Relaxed crystal structures

Na4Cr2O8·3H2O (Fdd2), relaxed in r2SCAN:
{"group": "Fdd2", "cell": {"a": 8.596, "b": 34.835, "c": 6.74}, "sites": [["Na", "16b", 0.0426, 0.2463, 0], ["Na", "16b", 0.0882, 0.344, 0.809], ["Cr", "16b", 0.0136, 0.0621, 0.0652], ["O", "8a", 0, 0, 0.5251], ["O", "16b", 0.0544, 0.3941, 0.5658], ["O", "16b", 0.1033, 0.0535, 0.2773], ["O", "16b", 0.113, 0.3972, 0.0452], ["O", "16b", 0.1172, 0.2176, 0.2915], ["O", "16b", 0.1106, 0.3072, 0.1323], ["H", "16b", 0.0268, 0.0214, 0.4353], ["H", "16b", 0.0641, 0.1647, 0.7313], ["H", "16b", 0.0761, 0.1355, 0.9015]]}

CrO3 (Ama2), relaxed in r2SCAN:
{"group": "Ama2", "cell": {"a": 5.709, "b": 8.609, "c": 4.792}, "sites": [["Cr", "4b", 0.25, 0.0981, 0.5], ["O", "4a", 0, 0, 0.3866], ["O", "4b", 0.25, 0.11, 0.8249], ["O", "4b", 0.25, 0.2662, 0.3752]]}

NaH (F-43m), relaxed in r2SCAN:
{"group": "F-43m", "cell": {"a": 5.192}, "sites": [["Na", "4a", 0, 0, 0], ["H", "4c", 0.25, 0.25, 0.25]]}

H2O (Cmc21), relaxed in r2SCAN:
{"group": "Cmc2_1", "cell": {"a": 4.403, "b": 7.696, "c": 7.176}, "sites": [["O", "4a", 0, 0.6631, 0.063], ["O", "4a", 0, 0.3313, 0.9396], ["H", "4a", 0, 0.6625, 0.2006], ["H", "4a", 0, 0.5403, 0.0231], ["H", "8b", 0.6794, 0.7672, 0.9855]]}

NaOH (Cm), relaxed in r2SCAN:
{"group": "Cm", "cell": {"a": 5.949, "b": 10.444, "c": 3.413, "beta": 120.52}, "sites": [["Na", "2a", 0, 0, 0], ["Na", "4b", 0.1649, 0.3051, 0.1608], ["O", "2a", 0.5546, 0, 0.7306], ["O", "4b", 0.1086, 0.1575, 0.6198], ["H", "2a", 0.4856, 0, 0.4068], ["H", "4b", 0.2552, 0.1053, 0.6671]]}

NaOH (P21), relaxed in r2SCAN:
{"group": "P2_1", "cell": {"a": 3.442, "b": 3.358, "c": 5.309, "beta": 105.9}, "sites": [["Na", "2a", 0.1676, 0.25, 0.3064], ["O", "2a", 0.3498, 0.2263, 0.7589], ["H", "2a", 0.4516, 0.3755, 0.9195]]}

Na2H(OH) (Cm), relaxed in r2SCAN:
{"group": "Cm", "cell": {"a": 4.957, "b": 4.755, "c": 4.898, "beta": 100.4}, "sites": [["Na", "2a", 0, 0, 0], ["Na", "2a", 0.4127, 0, 0.5529], ["O", "2a", 0.4742, 0, 0.0325], ["H", "2a", 0.6268, 0, 0.1871], ["H", "2a", 0.9156, 0, 0.5075]]}

Na3H(OH)2 (Cm), relaxed in r2SCAN:
{"group": "Cm", "cell": {"a": 4.992, "b": 4.739, "c": 7.342, "beta": 96.15}, "sites": [["Na", "2a", 0.465, 0, 0.982], ["Na", "2a", 0.1909, 0, 0.3201], ["Na", "2a", 0.9243, 0, 0.681], ["O", "2a", -0.0036, 0, -0.0067], ["O", "2a", 0.7148, 0, 0.3286], ["H", "2a", 0.8862, 0, 0.0934], ["H", "2a", 0.6134, 0, 0.4341], ["H", "2a", 0.4097, 0, 0.6474]]}

Na5H(OH)4 (Cm), relaxed in r2SCAN:
{"group": "Cm", "cell": {"a": 5.061, "b": 4.743, "c": 12.151, "beta": 92.98}, "sites": [["Na", "2a", 0.529, 0, 0.995], ["Na", "2a", 0.8977, 0, 0.1966], ["Na", "2a", 0.2735, 0, 0.3954], ["Na", "2a", 0.6442, 0, 0.5916], ["Na", "2a", 0.9977, 0, 0.8092], ["O", "2a", -0.0079, 0, -0.0063], ["O", "2a", 0.3675, 0, 0.1893], ["O", "2a", 0.7453, 0, 0.3885], ["O", "2a", 0.1198, 0, 0.5882], ["H", "2a", 0.1272, 0, 0.0525], ["H", "2a", 0.4987, 0, 0.2496], ["H", "2a", 0.8749, 0, 0.4494], ["H", "2a", 0.2386, 0, 0.6535], ["H", "2a", 0.4991, 0, 0.782]]}

Na5H(OH)4 (Cc), relaxed in PBEsol:
{"group": "Cc", "cell": {"a": 24.104, "b": 4.911, "c": 4.964, "beta": 97.65}, "sites": [["Na", "4a", 0, 0.165, 0], ["Na", "4a", 0.0886, 0.2892, 0.5097], ["Na", "4a", 0.1984, 0.2522, 0.8979], ["Na", "4a", 0.2877, 0.2473, 0.4579], ["Na", "4a", 0.3894, 0.298, 0.8306], ["O", "4a", 0.0931, 0.2263, 0.9777], ["O", "4a", 0.2935, 0.2549, 0.9384], ["O", "4a", 0.3908, 0.2481, 0.3527], ["O", "4a", 0.4872, 0.1859, 0.9211], ["H", "4a", 0.1239, 0.1926, 0.1247], ["H", "4a", 0.1868, 0.2477, 0.3975], ["H", "4a", 0.3254, 0.229, 0.0827], ["H", "4a", 0.4183, 0.1112, 0.3187], ["H", "4a", 0.4852, 0.0911, 0.0934]]}

Na3H(OH)2 (Imm2), relaxed in PBEsol:
{"group": "Imm2", "cell": {"a": 4.702, "b": 4.057, "c": 9.303}, "sites": [["Na", "2b", 0, 0.5, 0.18], ["Na", "2b", 0, 0.5, 0.5028], ["Na", "2b", 0, 0.5, 0.8512], ["O", "2a", 0, 0, -0.0017], ["O", "2a", 0, 0, 0.3145], ["H", "2a", 0, 0, 0.1034], ["H", "2a", 0, 0, 0.4206], ["H", "2a", 0, 0, 0.623]]}

Na2H(OH) (Cm), relaxed in PBEsol:
{"group": "Cm", "cell": {"a": 5.671, "b": 4.005, "c": 6.501, "beta": 125.45}, "sites": [["Na", "2a", 0.5, 0, 0.27], ["Na", "2a", 0.4842, 0, 0.7964], ["O", "2a", -0.0117, 0, 0.0066], ["H", "2a", -0.0071, 0, 0.1604], ["H", "2a", 0.0108, 0, 0.4535]]}

Na4H(OH)3 (Cm), relaxed in r2SCAN:
{"group": "Cm", "cell": {"a": 5.04, "b": 4.742, "c": 10.016, "beta": 104.01}, "sites": [["Na", "2a", 0.536, 0, 0], ["Na", "2a", 0.9982, 0, 0.2529], ["Na", "2a", 0.4613, 0, 0.4987], ["Na", "2a", 0.917, 0, 0.7701], ["O", "2a", 0.001, 0, 0.0016], ["O", "2a", 0.4693, 0, 0.2471], ["O", "2a", 0.9375, 0, 0.4981], ["H", "2a", 0.1647, 0, 0.0749], ["H", "2a", 0.6291, 0, 0.3228], ["H", "2a", 0.0895, 0, 0.5787], ["H", "2a", 0.4084, 0, 0.7392]]}

Na2H(OH) (Pm), relaxed in PBEsol:
{"group": "Pm", "cell": {"a": 8.337, "b": 4.721, "c": 6.361, "beta": 110.36}, "sites": [["Na", "1b", 0, 0.5, 0.01], ["Na", "1b", -0.0006, 0.5, 0.4638], ["Na", "1a", 0.3048, 0, 0.3854], ["Na", "1a", 0.1941, 0, 0.8265], ["Na", "1b", 0.5571, 0.5, 0.7545], ["Na", "1b", 0.4403, 0.5, 0.1634], ["Na", "1a", 0.7406, 0, 0.11], ["Na", "1a", 0.771, 0, 0.6433], ["O", "1a", -0.0102, 0, -0.0104], ["O", "1b", 0.2524, 0.5, 0.3552], ["O", "1a", 0.5228, 0, 0.7318], ["O", "1b", 0.738, 0.5, 0.1329], ["H", "1a", 0.0144, 0, 0.1523], ["H", "1b", 0.27, 0.5, 0.5163], ["H", "1a", 0.4838, 0, 0.8614], ["H", "1b", 0.7297, 0.5, 0.284], ["H", "1a", -0.0032, 0, 0.4561], ["H", "1b", 0.232, 0.5, 0.7981], ["H", "1a", 0.4545, 0, 0.1341], ["H", "1b", 0.757, 0.5, 0.5752]]}

NaOH (Cmc21), relaxed in PBEsol:
{"group": "Cmc2_1", "cell": {"a": 4.759, "b": 5.096, "c": 4.686}, "sites": [["Na", "4a", 0, 0.3439, 0.52], ["O", "4a", 0, 0.1793, -0.0116], ["H", "4a", 0, 0.0647, 0.1582]]}

Na3H(OH)2 (Imm2), relaxed in r2SCAN:
{"group": "Imm2", "cell": {"a": 4.742, "b": 11.611, "c": 3.172}, "sites": [["Na", "2b", 0, 0.5, 0.58], ["Na", "4d", 0, 0.1514, 0.5437], ["O", "4d", 0, 0.3344, -0.0173], ["H", "4d", 0, 0.3238, 0.2834], ["H", "2a", 0, 0, 0.0245]]}

Na3H(OH)2 (C2), relaxed in r2SCAN:
{"group": "C2", "cell": {"a": 10.715, "b": 3.388, "c": 5.025, "beta": 109.42}, "sites": [["Na", "2a", 0, 0, 0], ["Na", "4c", 0.154, 0.508, 0.5883], ["O", "4c", 0.1778, 0.4674, 0.1507], ["H", "2b", 0, 0.006, 0.5], ["H", "4c", 0.2255, 0.6287, 0.0577]]}

Na5H(OH)4 (C2), relaxed in r2SCAN:
{"group": "C2", "cell": {"a": 17.06, "b": 3.401, "c": 5.018, "beta": 96.58}, "sites": [["Na", "2a", 0, 0, 0], ["Na", "4c", 0.0923, 0.51, 0.5103], ["Na", "4c", 0.2148, 0.0124, 0.2497], ["O", "4c", 0.1073, 0.4552, 0.0646], ["O", "4c", 0.1893, 0.9882, 0.6961], ["H", "2b", 0, 0.0041, 0.5], ["H", "4c", 0.1331, 0.6364, 0.9549], ["H", "4c", 0.1585, 0.129, 0.8163]]}
